Relaxed surfaces of ClYN2Hf (P3m1)

Miller indices refer to the conventional cell with roughly a = 3.6 Å, c = 6.8 Å. A slab's termination, or an adsorbate's site, needn't be the most stable one. Unless it was free, the lattice is the bulk crystal's, which may come from another functional.

A (0001) slab (2 Cl, 2 Hf, 4 N and 2 Y atoms), relaxed in r2SCAN with the first 3 atoms held:
10
Lattice="3.6695 0 0 -1.8348 3.1779 0 0 0 27.491" pbc="T T F"
Hf 1.835 1.059 12.243
N 0 2.119 12.329
Cl 0 0 15.162
Cl 0 0 7.709
Y 0 2.119 9.498
N 1.835 1.059 10.297
Y 0 2.119 16.969
N 1.835 1.059 17.785
Hf 1.835 1.059 19.751
N 0 2.119 20.022

A (01-13) slab (6 Cl, 6 Hf, 12 N and 6 Y atoms), relaxed in r2SCAN with the first 13 atoms held:
30
Lattice="3.6695 0 0 -1.8348 12.1376 0 0 0 28.1536" pbc="T T F"
Y 0 4.709 11.783
N 1.835 5.971 11.894
Hf 0 9.691 12.307
Cl 1.835 2.689 12.636
N 0 11.409 13.55
Y 1.835 7.205 13.75
N 0 8.467 13.861
Hf 0 0.05 14.274
Cl 0 5.185 14.603
N 0 1.767 15.517
Y 0 9.702 15.717
N 1.835 10.963 15.828
Hf 1.835 2.546 16.24
N 1.835 4.344 7.791
Hf 0 5.033 8.352
Cl 0 0.513 9.104
Y 1.835 2.564 9.235
N 0 6.807 9.541
N 0 3.697 9.858
Hf 1.835 7.283 10.372
N 1.835 9.019 11.561
Cl 1.835 7.5 16.809
N 1.835 4.352 17.203
Hf 0 5.277 17.644
Y 0 0.199 17.806
N 1.835 1.495 17.885
Cl 0 10.303 18.504
N 0 4.553 19.381
Y 1.835 3.22 19.473
Cl 0 1.4 20.566
